Relaxed structures: I4/mmm Pt2Si(100) on P4/mmm SrNb4O6(001)

3 cells of Pt2Si(100) on 4 of SrNb4O6(001), with [001] along [110]; the film is strained by −0.4% and −1.1% in the plane and +1.1% along its normal. The learned potential PET-MAD placed the film on the substrate, for up to three pairs of terminations. DFT then relaxed up to 6 Å on each side of the interface, with the rest of the substrate held and the rest of the film rigid, and the same atoms of each slab alone.

The interface (32 Nb, 48 O, 36 Pt, 18 Si and 8 Sr atoms), relaxed in r2SCAN+rVV10:
142
Lattice="4.162 4.162 0 -8.324 8.324 0 0 0 40.32" pbc="T T F"
O -0.001 2.082 6.521
O -2.086 4.165 6.519
O 2.076 4.165 6.519
O -4.163 6.244 6.521
O -0.001 6.244 6.521
O -6.248 8.327 6.519
O -2.086 8.327 6.519
O -4.163 10.406 6.521
Nb -2.077 2.088 6.648
Nb 2.085 2.088 6.648
Nb -6.239 6.25 6.648
Nb -2.077 6.25 6.648
Nb -0.001 2.081 8.557
Nb -2.079 4.154 8.557
Nb 2.083 4.154 8.557
Nb -4.163 6.243 8.557
Nb -0.001 6.243 8.557
Nb -6.241 8.316 8.557
Nb -2.079 8.316 8.557
Nb -4.163 10.405 8.557
O 0.001 0.001 8.728
O -4.161 4.163 8.728
O 0.001 4.163 8.728
O -4.161 8.325 8.728
Nb -2.081 2.081 10.754
O 0 2.081 10.754
Nb 2.081 2.081 10.754
O -2.081 4.162 10.754
O 2.081 4.162 10.754
Nb -6.243 6.243 10.754
O -4.162 6.243 10.754
Nb -2.081 6.243 10.754
O 0 6.243 10.754
O -6.243 8.324 10.754
O -2.081 8.324 10.754
O -4.162 10.405 10.754
O 0 0 12.79
O -4.162 4.162 12.79
O 0 4.162 12.79
O -4.162 8.324 12.79
Nb 0 2.081 12.882
Nb -2.081 4.162 12.882
Nb 2.081 4.162 12.882
Nb -4.162 6.243 12.882
Nb 0 6.243 12.882
Nb -6.243 8.324 12.882
Nb -2.081 8.324 12.882
Nb -4.162 10.405 12.882
Nb -2.081 2.081 14.828
Nb 2.081 2.081 14.828
Nb -6.243 6.243 14.828
Nb -2.081 6.243 14.828
O 0 2.081 15.006
O -2.081 4.162 15.006
O 2.081 4.162 15.006
O -4.162 6.243 15.006
O 0 6.243 15.006
O -6.243 8.324 15.006
O -2.081 8.324 15.006
O -4.162 10.405 15.006
Sr 0.137 4.091 16.82
Sr 0.066 8.18 16.784
Sr -4.01 8.252 16.814
Sr -4.085 12.347 16.809
O 1.823 6.14 16.949
O -1.977 6.517 16.927
O -2.339 10.339 16.93
O 2.155 2.357 16.961
O -4.168 6.149 18.424
O -0.031 2.022 18.542
O -2.059 4.199 18.476
O -6.19 8.364 18.53
Nb -6.024 6.081 18.833
Nb -1.955 6.069 18.839
Nb -1.905 1.934 18.865
Nb -6.06 10.233 18.872
O -1.93 8.339 19
O -4.149 10.415 19.017
O 2.155 4.186 19.113
O -0.032 6.153 19.058
O 1.658 1.896 20.631
O -1.933 2.607 20.59
O -2.554 6.067 20.6
O -5.925 6.626 20.612
Sr -3.968 4.014 20.815
Sr -7.929 8.077 20.869
Sr 0.19 3.83 21.107
Sr -3.998 7.787 21.749
Si -1.939 9.969 23.795
Pt -4.29 10.384 23.85
Pt -0.93 2.637 23.901
Si 3.602 4.435 23.889
Pt 1.257 4.83 23.881
Pt -3.739 5.381 23.895
Si 0.869 7.172 23.875
Pt -1.505 7.612 23.858
Pt -6.512 8.167 23.901
Si -2.614 6.519 25.743
Si -5.375 9.285 25.744
Si 0.164 3.739 25.774
Pt 0.525 1.317 25.881
Pt 2.587 3.374 25.877
Pt -2.26 4.096 25.872
Pt -0.198 6.162 25.875
Pt -5.034 6.861 25.856
Pt -2.959 8.937 25.854
Pt -0.867 2.71 27.836
Si 3.639 4.433 27.838
Pt 1.201 4.776 27.836
Pt -3.642 5.489 27.829
Si 0.858 7.213 27.837
Pt -1.579 7.553 27.831
Pt -6.407 8.255 27.83
Si -1.912 9.985 27.831
Pt -4.343 10.319 27.832
Pt 0.506 1.304 29.821
Pt 2.603 3.402 29.822
Si 0.168 3.742 29.834
Pt -2.269 4.079 29.821
Pt -0.171 6.177 29.822
Si -2.607 6.517 29.834
Pt -5.044 6.854 29.821
Pt -2.946 8.952 29.822
Si -5.381 9.291 29.834
Pt -0.877 2.695 31.782
Pt 1.215 4.789 31.781
Pt -3.652 5.47 31.782
Pt -1.56 7.564 31.781
Pt -6.427 8.244 31.782
Pt -4.334 10.338 31.781
Si 3.638 4.437 31.902
Si 0.863 7.211 31.902
Si -1.912 9.986 31.902
Pt 0.566 1.362 33.747
Pt 2.549 3.348 33.746
Pt -2.209 4.137 33.747
Pt -0.226 6.123 33.746
Pt -4.984 6.912 33.747
Pt -3.001 8.898 33.746
Si 0.171 3.744 33.827
Si -2.604 6.519 33.827
Si -5.379 9.293 33.827

The strained slab of I4/mmm Pt2Si(100) alone (36 Pt and 18 Si atoms), relaxed in r2SCAN+rVV10:
54
Lattice="4.162 4.162 0 -8.324 8.324 0 0 0 23.04" pbc="T T F"
Si 3.629 4.452 6.49
Si 0.854 7.227 6.49
Si -1.921 10.001 6.49
Pt -0.949 2.649 6.615
Pt 1.269 4.867 6.615
Pt -3.724 5.423 6.615
Pt -1.505 7.642 6.615
Pt -6.498 8.198 6.615
Pt -4.28 10.417 6.615
Si 0.16 3.758 8.464
Si -2.615 6.533 8.464
Si -5.389 9.307 8.464
Pt 0.516 1.34 8.559
Pt 2.579 3.402 8.559
Pt -2.258 4.114 8.559
Pt -0.196 6.177 8.559
Pt -5.033 6.889 8.559
Pt -2.971 8.951 8.559
Pt -0.875 2.723 10.52
Si 3.628 4.451 10.512
Pt 1.195 4.793 10.52
Pt -3.65 5.497 10.52
Si 0.854 7.226 10.512
Pt -1.58 7.568 10.52
Pt -6.425 8.272 10.52
Si -1.921 10.001 10.512
Pt -4.354 10.342 10.52
Pt 0.498 1.321 12.507
Pt 2.595 3.419 12.507
Si 0.16 3.758 12.519
Pt -2.277 4.096 12.507
Pt -0.179 6.194 12.507
Si -2.615 6.533 12.519
Pt -5.052 6.87 12.507
Pt -2.954 8.968 12.507
Si -5.389 9.308 12.519
Pt -0.885 2.711 14.468
Pt 1.207 4.805 14.467
Pt -3.66 5.486 14.468
Pt -1.567 7.58 14.467
Pt -6.435 8.261 14.468
Pt -4.342 10.355 14.467
Si 3.63 4.453 14.587
Si 0.855 7.228 14.587
Si -1.92 10.002 14.587
Pt 0.558 1.378 16.433
Pt 2.541 3.365 16.432
Pt -2.217 4.153 16.433
Pt -0.234 6.139 16.432
Pt -4.992 6.928 16.433
Pt -3.008 8.914 16.432
Si 0.163 3.76 16.513
Si -2.612 6.535 16.513
Si -5.386 9.31 16.513

The interface (32 Nb, 48 O, 36 Pt, 18 Si and 8 Sr atoms), relaxed in r2SCAN+rVV10:
142
Lattice="4.162 4.162 0 -8.324 8.324 0 0 0 40.32" pbc="T T F"
O 2.052 2.064 6.649
O -2.11 6.226 6.649
O 2.052 6.226 6.649
O -2.11 10.388 6.649
Sr -4.142 4.167 7.001
Sr 0.02 4.167 7.001
Sr -8.304 8.329 7.001
Sr -4.142 8.329 7.001
Nb -2.079 2.08 8.591
O -0.003 2.083 8.59
O -2.074 4.158 8.59
O 2.088 4.158 8.59
Nb -6.241 6.242 8.591
O -4.165 6.245 8.59
Nb -2.079 6.242 8.591
O -0.003 6.245 8.59
O -6.236 8.32 8.59
O -2.074 8.32 8.59
Nb -6.241 10.405 8.591
O -4.165 10.407 8.59
O 2.071 2.074 10.541
O -2.091 6.236 10.541
O 2.071 6.236 10.541
O -2.091 10.398 10.541
Sr -4.156 4.167 10.766
Sr 0.007 4.167 10.766
Sr -8.318 8.329 10.766
Sr -4.156 8.329 10.766
O 0 2.081 12.481
O -2.081 4.162 12.481
O 2.081 4.162 12.481
O -4.162 6.243 12.481
O 0 6.243 12.481
O -6.243 8.324 12.481
O -2.081 8.324 12.481
O -4.162 10.405 12.481
Nb -2.081 2.081 12.659
Nb 2.081 2.081 12.659
Nb -6.243 6.243 12.659
Nb -2.081 6.243 12.659
Nb 0 2.081 14.605
Nb -2.081 4.162 14.605
Nb 2.081 4.162 14.605
Nb -4.162 6.243 14.605
Nb 0 6.243 14.605
Nb -6.243 8.324 14.605
Nb -2.081 8.324 14.605
Nb -4.162 10.405 14.605
O 0 0 14.696
O -4.162 4.162 14.696
O 0 4.162 14.696
O -4.162 8.324 14.696
Nb -2.081 2.081 16.742
O 0 2.083 16.723
Nb 2.079 2.084 16.739
O -2.079 4.162 16.723
O 2.081 4.163 16.72
Nb -6.241 6.245 16.727
O -4.161 6.242 16.717
Nb -2.078 6.241 16.739
O 0.001 6.243 16.72
O -6.244 8.325 16.717
O -2.08 8.325 16.706
O -4.161 10.407 16.706
O -4.16 4.166 18.765
O 0.003 4.165 18.776
O -8.32 8.326 18.765
O -4.164 8.322 18.755
Nb 0.004 2.082 18.898
Nb -2.08 4.166 18.898
Nb 2.089 4.16 18.898
Nb -4.162 6.246 18.89
Nb -0.003 6.251 18.898
Nb -6.24 8.325 18.89
Nb -2.085 8.322 18.875
Nb -4.164 10.401 18.875
O 0.012 2.08 20.93
O -2.082 4.174 20.93
O 2.097 4.162 20.907
O -4.161 6.246 20.907
O 0 6.259 20.907
O -6.24 8.325 20.907
O -2.086 8.329 20.855
O -4.157 10.401 20.855
Nb -2.063 2.099 20.956
Nb -6.24 6.246 20.98
Nb -2.098 6.252 20.958
Nb -6.234 10.388 20.958
Si -3.025 9.463 23.621
Si 2.525 3.904 23.657
Pt 0.105 4.269 23.713
Pt -4.807 4.934 23.66
Pt 2.068 6.232 23.68
Si -0.26 6.689 23.657
Pt -2.597 7.062 23.659
Pt -7.554 7.681 23.66
Pt -5.425 9.891 23.659
Si -0.959 3.204 25.577
Si -3.731 5.995 25.558
Pt -4.07 8.417 25.626
Si -6.492 8.757 25.558
Pt -0.584 0.786 25.657
Pt 1.466 2.856 25.676
Pt -3.378 3.58 25.657
Pt -1.308 5.63 25.675
Pt -6.144 6.344 25.66
Pt -1.987 2.177 27.614
Si 2.523 3.905 27.622
Pt 0.083 4.246 27.63
Pt -4.762 4.958 27.624
Si -0.259 6.687 27.622
Pt -2.696 7.024 27.614
Pt -7.529 7.726 27.624
Si -3.036 9.452 27.616
Pt -5.463 9.792 27.614
Pt -0.612 0.777 29.608
Pt 1.486 2.875 29.608
Si -0.949 3.214 29.62
Pt -3.386 3.552 29.608
Pt -1.289 5.65 29.608
Si -3.724 5.989 29.62
Pt -6.161 6.326 29.608
Pt -4.064 8.424 29.608
Si -6.499 8.764 29.62
Pt -1.995 2.167 31.568
Pt 0.098 4.261 31.567
Pt -4.769 4.942 31.568
Pt -2.677 7.036 31.567
Pt -7.544 7.717 31.568
Pt -5.452 9.811 31.567
Si 2.52 3.909 31.688
Si -0.255 6.684 31.688
Si -3.029 9.459 31.688
Pt -0.552 0.835 33.533
Pt 1.431 2.821 33.532
Pt -3.327 3.609 33.533
Pt -1.343 5.595 33.532
Pt -6.101 6.384 33.533
Pt -4.118 8.37 33.532
Si -0.947 3.217 33.613
Si -3.721 5.991 33.613
Si -6.496 8.766 33.613
